Relaxed structures from a DFT study of Mg on Ga's site at the As core of the 90° Shockley partial in GaAs (F-43m)

They can include metastable forms and reference structures, such as a clean host or a free molecule. Learned potentials proposed many of the starting structures, and made any amorphous part.

The defect in the dipole's cell (As288Ga287Mg, charge -3), relaxed in r2SCAN:
576
Lattice="19.6274 -19.6999 0.0151 21.968 19.6999 -0.0305 0 0 16.0337" pbc="T T T"
Ga 22.712 -15.996 0.011
As 22.619 -13.538 0.008
Ga 17.979 -12.725 0.009
As 10.975 -10.259 0.016
As 17.962 -10.26 0.008
As 24.881 -10.23 0.003
Ga 20.282 -9.44 0.007
As 20.325 -6.982 0.01
As 27.214 -6.979 0.006
Ga 22.643 -6.152 0.007
Ga 29.521 -6.18 0.02
Ga 8.597 -6.114 0.014
Ga 15.702 -6.146 0.002
As 8.505 -3.656 0.016
As 15.832 -3.689 -0.001
As 22.765 -3.698 0.011
As 29.592 -3.738 0.031
Ga 3.813 -2.865 0.012
Ga 18.194 -2.876 0.005
Ga 25.086 -2.857 -0.003
As 18.533 -0.432 0.005
As 25.397 -0.413 -0.003
Ga 1.125 0.413 0.027
Ga 20.856 0.413 -0.007
As 28.137 2.84 -0.001
As 21.142 2.863 0.002
As 14.357 2.997 -0.007
Ga 30.546 3.627 0.019
Ga 16.643 3.742 0.002
Ga 23.478 3.697 0.001
As 30.576 6.12 0.027
As 16.714 6.176 0.002
As 23.586 6.156 0
Ga 32.922 6.942 -0.015
Ga 19.008 6.984 -0.003
Ga 25.918 6.975 0.003
As 19.028 9.429 -0.005
As 25.948 9.439 -0.004
Ga 14.433 10.21 0.01
Ga 21.324 10.259 -0.01
Ga 28.274 10.266 0.002
As 14.409 12.64 0.034
As 21.286 12.712 -0.017
As 28.247 12.731 -0.012
Ga 16.695 13.459 -0.017
Ga 23.586 13.541 -0.017
As 23.481 15.995 -0.025
Ga 18.852 16.792 -0.024
As 3.464 -0.413 0.082
Ga 7.909 0.401 0.058
Ga 31.906 -2.994 0.196
Ga 13.886 0.615 0.274
As 32.439 -0.624 0.749
Ga 11.643 0.61 1.306
As 34.737 -0.638 1.729
Ga 12.179 -6.052 1.942
As 12.242 -3.568 1.853
As 10.966 2.931 1.897
Ga 8.7 7.016 1.946
As 16.965 -16.827 1.999
Ga 19.266 -15.994 2.012
As 19.16 -13.539 2.01
As 26.042 -13.504 1.99
Ga 14.45 -12.765 2.008
Ga 21.465 -12.718 2.01
As 14.458 -10.274 2.006
As 21.437 -10.263 2.009
As 28.306 -10.255 1.99
Ga 30.619 -9.503 2
Ga 9.816 -9.39 2.023
Ga 16.792 -9.444 2.014
Ga 23.739 -9.43 2.01
As 30.616 -7.084 2.007
As 16.838 -6.973 2.021
As 23.772 -6.98 2.01
As 9.829 -6.895 2.014
Ga 19.175 -6.16 2.016
Ga 26.08 -6.163 2.005
As 5.029 -3.665 2.025
As 19.303 -3.7 2.025
As 26.169 -3.712 2.004
Ga 35.122 -3.049 1.994
Ga 21.642 -2.864 2.012
Ga 28.478 -2.911 2.011
Ga 14.686 -2.813 1.982
As 28.721 -0.455 1.955
As 21.929 -0.414 2.02
Ga 17.5 0.401 2.037
Ga 24.269 0.428 1.986
Ga 39.293 0.42 1.967
As 4.232 2.873 2
As 17.717 2.857 2.006
As 24.62 2.874 2.01
Ga 34.116 3.532 1.979
Ga 20.021 3.689 2.01
Ga 27 3.673 2.008
Ga 6.486 3.756 1.962
Ga 13.21 3.819 1.971
As 20.131 6.145 2.003
As 27.079 6.148 2.011
As 34.084 6.052 1.982
As 13.269 6.237 2
Ga 15.577 6.977 2.005
Ga 22.44 6.981 2.004
Ga 29.428 6.958 2.031
As 15.586 9.408 2.009
As 22.476 9.44 1.998
As 29.457 9.446 2.01
Ga 17.877 10.231 2.003
Ga 24.79 10.271 1.999
As 17.842 12.672 1.997
As 24.764 12.733 1.992
Ga 20.122 13.517 1.99
Ga 27.081 13.574 1.996
As 20.019 15.967 1.977
Ga 22.291 16.812 1.978
As 21.981 19.269 1.987
Ga 32.912 -6.322 2.094
Ga 7.348 -2.789 2.063
As 15.208 -0.403 2.064
Ga 4.654 0.425 2.07
As 31.665 2.748 2.081
As 32.879 -3.91 2.199
As 7.038 -0.335 2.205
Ga 31.002 0.336 2.412
As 11.756 -0.361 3.637
Ga 35.72 0.383 3.836
Ga 11.194 -2.75 3.915
As 38.108 -0.438 3.908
Ga 27.65 0.388 3.946
Ga 9.853 3.804 3.927
As 9.843 6.234 3.943
As 20.428 -16.827 4.017
Ga 22.718 -15.997 4.022
As 15.665 -13.555 4.009
As 22.611 -13.546 4.015
Ga 17.984 -12.729 4.013
Ga 24.902 -12.721 4.01
As 10.978 -10.267 4.02
As 17.966 -10.267 4.013
As 24.863 -10.275 4.011
Ga 27.16 -9.473 4
Ga 13.3 -9.396 4.002
Ga 20.284 -9.446 4.013
As 20.327 -6.989 4.015
As 27.161 -7.043 4.009
As 13.322 -6.903 3.983
Ga 29.473 -6.328 4.007
Ga 22.643 -6.155 4.013
Ga 15.679 -6.116 4.023
Ga 8.675 -5.999 4.025
As 29.454 -3.918 3.999
As 36.252 -3.784 4.018
As 22.761 -3.702 4.013
As 15.776 -3.649 4.036
As 8.703 -3.49 4.031
Ga 3.788 -2.874 4.018
Ga 18.16 -2.858 4.028
Ga 25.079 -2.873 4.006
As 3.449 -0.419 4.022
As 25.335 -0.421 4.005
Ga 1.128 0.417 4.003
As 28.141 2.826 4.032
As 35.403 2.834 3.969
As 14.282 2.866 3.96
As 21.146 2.865 4.016
As 7.569 3 3.992
Ga 16.582 3.67 4.004
Ga 23.48 3.702 4.011
Ga 37.732 3.679 3.968
As 16.685 6.121 4.005
As 23.593 6.165 4.008
Ga 32.934 6.932 3.994
Ga 12.137 7.016 4.004
Ga 18.985 6.951 4.007
Ga 25.925 6.992 4.007
As 12.132 9.438 4.008
As 19.017 9.402 4.003
As 25.969 9.464 4.002
Ga 14.449 10.175 4.027
Ga 21.313 10.245 4.003
Ga 28.299 10.313 4.004
As 21.279 12.699 3.995
As 28.307 12.796 3.996
Ga 16.7 13.472 4.008
Ga 23.576 13.531 3.994
As 23.464 15.985 3.986
Ga 18.861 16.81 3.971
As 18.502 -0.414 4.093
Ga 14.055 0.393 4.053
Ga 20.844 0.415 4.05
Ga 30.574 3.6 4.088
As 30.587 6.097 4.051
As 14.44 12.593 4.055
Ga 31.68 -3.063 4.181
Ga 8.073 0.612 4.292
As 31.128 -0.662 4.697
Ga 10.31 0.602 5.33
As 28.865 -0.621 5.81
As 34.82 -0.481 5.882
Ga 39.236 0.406 5.942
As 10.937 2.926 5.909
As 16.943 -16.835 6.014
Ga 19.252 -16.007 6.02
As 19.15 -13.548 6.022
As 26.039 -13.502 6.028
Ga 14.497 -12.717 6.016
Ga 21.457 -12.728 6.022
As 21.427 -10.271 6.021
As 28.308 -10.259 6.005
As 14.481 -10.243 6.004
Ga 30.613 -9.481 6.029
Ga 9.818 -9.397 6.025
Ga 16.811 -9.432 6.017
Ga 23.729 -9.443 6.014
As 30.607 -7.057 6.035
As 16.854 -6.97 6.013
As 23.758 -6.994 6.019
As 9.829 -6.902 6.026
Ga 19.189 -6.158 6.02
Ga 26.066 -6.197 6.017
Ga 12.176 -6.055 6.008
As 26.13 -3.754 6.02
As 5.003 -3.693 6.013
As 19.32 -3.703 6.018
As 12.23 -3.567 6.008
Ga 28.436 -3.027 5.996
Ga 21.659 -2.869 6.023
Ga 35.08 -2.944 5.99
Ga 7.309 -2.808 6.014
As 21.978 -0.422 6.034
Ga 24.298 0.432 6.027
As 4.226 2.878 6.016
As 17.692 2.856 6.02
As 24.617 2.879 6.019
Ga 13.229 3.713 5.975
Ga 20.012 3.678 6.017
Ga 26.982 3.691 6.01
Ga 34.229 3.665 6.018
Ga 6.49 3.758 6.021
As 20.123 6.137 6.014
As 34.148 6.139 5.999
As 13.255 6.16 5.995
As 27.076 6.159 6.014
Ga 15.562 6.936 6.011
Ga 8.705 7.005 5.966
Ga 22.435 6.971 6.012
Ga 29.422 6.976 6.028
As 15.589 9.368 6.02
As 22.471 9.43 6.007
As 29.454 9.457 6.011
Ga 17.875 10.215 6.007
Ga 24.785 10.258 6.005
As 17.848 12.659 6.003
As 24.754 12.717 5.997
Ga 20.122 13.526 5.996
Ga 27.066 13.554 5.993
As 20.015 15.982 5.984
Ga 22.291 16.824 5.988
As 21.975 19.283 5.972
Ga 32.911 -6.308 6.056
As 32.875 -3.886 6.105
Ga 14.642 -2.785 6.064
As 6.754 -0.398 6.096
Ga 4.473 0.415 6.058
Ga 17.322 0.412 6.091
As 31.901 2.813 6.094
As 14.927 -0.335 6.208
Ga 32.565 0.414 6.304
As 10.2 -0.386 7.639
Ga 10.816 -2.774 7.914
Ga 35.865 0.333 7.94
Ga 9.867 3.775 7.929
As 20.418 -16.829 8.03
Ga 22.707 -15.999 8.03
As 15.666 -13.549 8.026
As 22.615 -13.54 8.027
Ga 17.984 -12.723 8.03
Ga 24.897 -12.678 8.02
As 10.981 -10.257 8.032
As 17.965 -10.258 8.027
As 24.875 -10.236 8.021
Ga 13.312 -9.422 8.014
Ga 20.285 -9.439 8.027
Ga 27.18 -9.432 8.009
As 20.328 -6.98 8.029
As 27.203 -6.989 8.022
As 13.357 -6.946 7.991
Ga 22.648 -6.152 8.029
Ga 29.512 -6.201 8.039
Ga 8.597 -6.114 8.031
Ga 15.706 -6.144 8.022
As 29.562 -3.757 8.03
As 36.229 -3.785 7.988
As 8.505 -3.657 8.034
As 15.837 -3.687 8.019
As 22.774 -3.694 8.031
Ga 3.811 -2.862 8.03
Ga 18.201 -2.873 8.03
Ga 25.1 -2.863 8.031
As 18.545 -0.43 8.034
As 25.497 -0.421 7.965
As 38.205 -0.443 7.978
Ga 1.107 0.412 8.04
Ga 20.876 0.411 8.033
Ga 27.894 0.41 7.962
As 35.421 2.798 8.012
As 7.624 2.882 8.002
As 21.144 2.863 8.024
As 28.188 2.857 7.987
As 14.356 2.998 8.012
Ga 16.641 3.743 8.024
Ga 23.48 3.696 8.025
Ga 37.725 3.683 8.005
As 30.596 6.114 8.018
As 9.836 6.208 7.966
As 16.712 6.176 8.025
As 23.585 6.155 8.019
Ga 32.94 6.945 8.011
Ga 12.135 6.987 7.996
Ga 19.006 6.984 8.017
Ga 25.917 6.971 8.022
As 12.131 9.415 8.009
As 19.027 9.428 8.016
As 25.949 9.436 8.013
Ga 14.444 10.172 8.017
Ga 21.323 10.262 8.01
Ga 28.272 10.271 8.015
As 14.428 12.592 8.03
As 21.285 12.715 8.003
As 28.246 12.734 8.004
Ga 16.691 13.474 7.994
Ga 23.585 13.544 8.002
As 23.479 15.998 7.993
Ga 18.849 16.799 7.988
As 3.452 -0.412 8.096
Ga 7.91 0.401 8.076
Ga 30.601 3.623 8.064
Ga 31.881 -3.032 8.15
Ga 13.884 0.616 8.294
As 32.389 -0.642 8.471
Ga 11.641 0.611 9.325
As 12.243 -3.568 9.87
As 34.657 -0.604 9.85
As 10.964 2.932 9.915
As 16.957 -16.832 10.035
Ga 19.258 -15.997 10.036
As 19.159 -13.54 10.032
As 26.041 -13.502 10.009
Ga 14.453 -12.763 10.033
Ga 21.464 -12.717 10.03
As 14.463 -10.272 10.026
As 21.44 -10.261 10.028
As 28.302 -10.252 10.011
Ga 30.608 -9.487 10.026
Ga 9.819 -9.39 10.04
Ga 16.796 -9.441 10.034
Ga 23.742 -9.426 10.03
As 30.604 -7.066 10.039
As 16.845 -6.969 10.04
As 23.781 -6.975 10.031
As 9.831 -6.895 10.03
Ga 19.184 -6.155 10.037
Ga 26.089 -6.153 10.028
Ga 12.18 -6.051 9.96
As 5.027 -3.666 10.041
As 19.321 -3.695 10.046
As 26.197 -3.702 10.033
Ga 35.092 -3.015 10.006
Ga 21.667 -2.859 10.041
Ga 14.687 -2.812 10
As 28.793 -0.458 10.026
As 22.009 -0.413 10.034
Ga 24.39 0.413 10.017
Ga 39.267 0.411 10.001
As 4.231 2.874 10.018
As 17.717 2.86 10.027
As 24.645 2.868 10.018
Ga 34.119 3.527 10.022
Ga 20.022 3.691 10.029
Ga 27.024 3.655 10.031
Ga 6.484 3.757 9.98
Ga 13.208 3.821 9.989
As 20.131 6.147 10.022
As 27.092 6.135 10.016
As 34.093 6.051 10.008
As 13.268 6.238 10.021
Ga 8.698 7.019 9.966
Ga 15.576 6.981 10.028
Ga 22.441 6.981 10.022
Ga 29.436 6.961 10.031
As 15.582 9.412 10.037
As 22.475 9.44 10.016
As 29.459 9.448 10.013
Ga 17.871 10.239 10.016
Ga 24.79 10.271 10.015
As 17.833 12.681 10.01
As 24.763 12.732 10.009
Ga 20.114 13.523 10.005
Ga 27.079 13.573 10.013
As 20.008 15.971 9.993
Ga 22.282 16.814 9.993
As 21.963 19.27 9.999
Ga 32.918 -6.359 10.06
As 32.89 -3.974 10.126
Ga 28.515 -2.908 10.05
Ga 7.346 -2.789 10.08
As 15.209 -0.402 10.081
Ga 4.649 0.425 10.084
Ga 17.501 0.403 10.057
As 31.676 2.768 10.093
As 7.034 -0.335 10.221
Ga 31.084 0.337 10.223
As 11.754 -0.361 11.653
Ga 11.192 -2.75 11.931
Ga 9.853 3.808 11.944
As 20.429 -16.826 12.036
Ga 22.719 -15.993 12.04
As 15.658 -13.566 12.033
As 22.617 -13.539 12.034
Ga 17.976 -12.733 12.034
Ga 24.908 -12.706 12.028
As 10.981 -10.263 12.037
As 17.967 -10.268 12.032
As 24.877 -10.257 12.03
Ga 13.3 -9.393 12.02
Ga 20.287 -9.443 12.033
Ga 27.174 -9.437 12.021
As 20.339 -6.984 12.034
As 27.194 -7 12.032
As 13.325 -6.9 12
Ga 29.496 -6.211 12.04
Ga 15.681 -6.114 12.04
Ga 22.657 -6.145 12.036
Ga 8.675 -6 12.041
As 36.237 -3.776 12.027
As 22.797 -3.691 12.038
As 8.702 -3.491 12.047
Ga 3.783 -2.875 12.033
Ga 18.166 -2.855 12.041
As 32.261 -0.634 12.003
As 3.446 -0.42 12.035
As 25.468 -0.411 12.05
As 38.119 -0.44 11.962
Ga 35.697 0.317 11.975
Ga 1.123 0.416 12.014
Ga 20.872 0.412 12.05
As 35.371 2.794 12.021
As 14.282 2.867 11.977
As 21.157 2.865 12.026
As 7.57 3.001 12.009
Ga 16.58 3.677 12.022
Ga 23.495 3.695 12.024
Ga 37.69 3.662 12.001
As 16.683 6.13 12.028
As 30.584 6.129 12.045
As 9.844 6.238 11.961
As 23.6 6.159 12.019
Ga 32.934 6.936 12.018
Ga 12.135 7.025 12.021
Ga 18.984 6.957 12.023
Ga 25.935 6.984 12.018
As 12.13 9.449 12.026
As 19.013 9.407 12.017
As 25.972 9.457 12.013
Ga 14.442 10.206 12.049
Ga 21.31 10.247 12.018
Ga 28.303 10.305 12.017
As 21.273 12.701 12.01
As 28.307 12.791 12.01
Ga 16.685 13.489 12.017
Ga 23.572 13.532 12.009
As 23.458 15.985 12
Ga 18.849 16.815 11.992
As 29.544 -3.787 12.059
As 15.781 -3.647 12.051
Ga 31.817 -2.958 12.078
Ga 25.127 -2.854 12.051
As 18.521 -0.413 12.099
Ga 14.052 0.394 12.068
Ga 27.847 0.378 12.133
As 28.162 2.843 12.055
Ga 30.566 3.645 12.116
As 14.419 12.626 12.074
Ga 8.072 0.613 12.307
Ga 10.309 0.603 13.346
As 10.938 2.927 13.925
As 16.94 -16.842 14.033
Ga 19.246 -16.006 14.038
As 19.153 -13.546 14.039
As 26.042 -13.497 14.044
Ga 14.471 -12.731 14.031
Ga 21.46 -12.721 14.039
As 14.474 -10.252 14.021
As 21.437 -10.262 14.038
As 28.313 -10.247 14.021
Ga 30.613 -9.455 14.041
Ga 9.817 -9.396 14.041
Ga 16.804 -9.437 14.032
Ga 23.741 -9.423 14.031
As 16.853 -6.974 14.029
As 23.785 -6.972 14.039
As 30.613 -7.03 14.049
As 9.828 -6.901 14.042
Ga 19.188 -6.159 14.034
Ga 12.175 -6.055 14.024
Ga 26.096 -6.146 14.038
As 5.002 -3.696 14.028
As 19.321 -3.704 14.031
As 12.229 -3.566 14.023
Ga 21.662 -2.868 14.033
Ga 35.115 -2.905 14.022
Ga 7.307 -2.809 14.029
As 34.668 -0.519 13.985
As 21.985 -0.422 14.039
Ga 24.312 0.423 14.025
Ga 39.271 0.397 13.964
As 4.229 2.88 14.031
As 17.696 2.856 14.031
As 24.623 2.875 14.034
Ga 34.124 3.612 14.034
Ga 13.23 3.715 13.99
Ga 20.016 3.679 14.026
Ga 26.989 3.694 14.037
Ga 6.492 3.762 14.037
As 20.126 6.139 14.026
As 34.125 6.108 14.02
As 13.256 6.163 14.008
As 27.077 6.162 14.031
Ga 8.707 7.015 13.981
Ga 15.557 6.955 14.031
Ga 22.441 6.969 14.023
Ga 29.425 6.973 14.046
As 15.578 9.392 14.045
As 22.472 9.429 14.02
As 29.454 9.456 14.029
Ga 17.871 10.221 14.021
Ga 24.787 10.255 14.018
As 17.84 12.661 14.012
As 24.754 12.715 14.011
Ga 20.115 13.525 14.013
Ga 27.067 13.55 14.008
As 20.01 15.977 14
Ga 22.287 16.821 14.005
As 22.001 19.281 13.997
Ga 32.902 -6.231 14.086
As 32.879 -3.815 14.123
As 26.22 -3.7 14.053
Ga 14.642 -2.784 14.077
Ga 28.524 -2.829 14.057
As 29.08 -0.461 14.073
As 6.753 -0.399 14.111
Ga 4.473 0.416 14.071
Ga 17.324 0.412 14.094
As 31.775 2.824 14.094
As 14.928 -0.335 14.219
Mg 31.883 0.24 14.325
As 10.2 -0.385 15.654
Ga 35.917 0.335 15.841
Ga 10.816 -2.774 15.93
Ga 27.758 0.38 15.913
Ga 9.869 3.776 15.944
As 20.424 -16.828 16.043
As 15.66 -13.551 16.037
Ga 24.901 -12.673 16.036
Ga 13.306 -9.425 16.028
Ga 27.185 -9.422 16.025
As 13.353 -6.948 16.007
As 36.241 -3.814 16.007
As 38.239 -0.448 15.998
As 35.402 2.785 16.011
As 7.625 2.883 16.017
Ga 37.703 3.681 16.01
As 9.839 6.209 15.979
Ga 12.138 6.988 16.008
As 12.134 9.417 16.014
